Relaxed crystal structures

B6S (R-3m), relaxed in r2SCAN+rVV10:
{"group": "R-3m", "cell": {"a": 5.909, "c": 12.292}, "sites": [["B", "18h", 0.1035, -0.1035, 0.8821], ["B", "18h", 0.156, -0.156, 0.0263], ["S", "6c", 0, 0, 0.3829]]}

B2O2S (R32), relaxed in r2SCAN+rVV10:
{"group": "R32", "cell": {"a": 8.916, "c": 11.007}, "sites": [["B", "18f", 0.5074, 0.1855, 0.0089], ["O", "18f", 0.6548, 0.1741, 0.0102], ["S", "9d", 0.2886, 0, 0]]}

B4O5S (C2), relaxed in r2SCAN+rVV10:
{"group": "C2", "cell": {"a": 6.524, "b": 5.706, "c": 6.394, "beta": 86.62}, "sites": [["B", "4c", 0.1321, 0.874, 0.1405], ["B", "4c", 0.9551, 0.5176, 0.2936], ["O", "4c", 0.0918, 0.698, 0.2805], ["O", "4c", 0.3122, -0.0017, 0.1479], ["O", "2a", 0, -0.0485, 0], ["S", "2b", 0, 0.3, 0.5]]}

B4O5S (P1), relaxed in r2SCAN+rVV10:
{"group": "P1", "cell": {"a": 7.177, "b": 6.509, "c": 4.479, "alpha": 97.66, "beta": 47.04, "gamma": 118.96}, "sites": [["B", "1a", 0.215, 0.029, 0], ["B", "1a", 0.9903, 0.1628, -0.0703], ["B", "1a", 0.8576, 0.7456, -0.0148], ["B", "1a", 0.7401, 0.328, -0.0664], ["O", "1a", 0.8371, 0.9322, -0.0744], ["O", "1a", 0.0232, 0.7907, 0.0674], ["O", "1a", 0.1968, 0.2179, -0.057], ["O", "1a", 0.9497, 0.3409, -0.0979], ["O", "1a", 0.7129, 0.5233, 0.958], ["S", "1a", 0.4875, 0.0322, -0.0395]]}

B2SF4 (C2), relaxed in r2SCAN+rVV10:
{"group": "C2", "cell": {"a": 6.781, "b": 5.411, "c": 5.803, "beta": 86.56}, "sites": [["S", "2a", 0, 0, 0], ["B", "4c", 0.0826, 0.7872, 0.7705], ["F", "4c", 0.04, 0.5507, 0.7704], ["F", "4c", 0.1835, 0.8802, 0.5893]]}

B6S (Pmna), relaxed in r2SCAN+rVV10:
{"group": "Pmna", "cell": {"a": 5.804, "b": 5.287, "c": 8.193}, "sites": [["B", "4h", 0, 0.1512, 0.1665], ["B", "4h", 0, 0.3374, 0.9827], ["B", "8i", 0.1587, 0.1385, 0.8361], ["B", "8i", 0.2409, 0.1486, 0.0444], ["S", "4h", 0, 0.3139, 0.3689]]}

B6S (Pbcm), relaxed in r2SCAN+rVV10:
{"group": "Pbcm", "cell": {"a": 5.284, "b": 10.036, "c": 9.509}, "sites": [["B", "4d", 0.3362, 0.1797, 0.25], ["B", "4d", 0.6614, 0.1565, 0.25], ["B", "4d", 0.1383, 0.3283, 0.25], ["B", "4d", 0.8616, 0.0042, 0.25], ["B", "8e", 0.143, 0.2229, 0.4097], ["B", "8e", 0.8516, 0.2777, 0.3385], ["B", "8e", 0.8549, 0.1148, 0.3952], ["B", "8e", 0.1504, 0.0577, 0.3427], ["S", "8e", 0.6878, 0.4144, 0.4334]]}
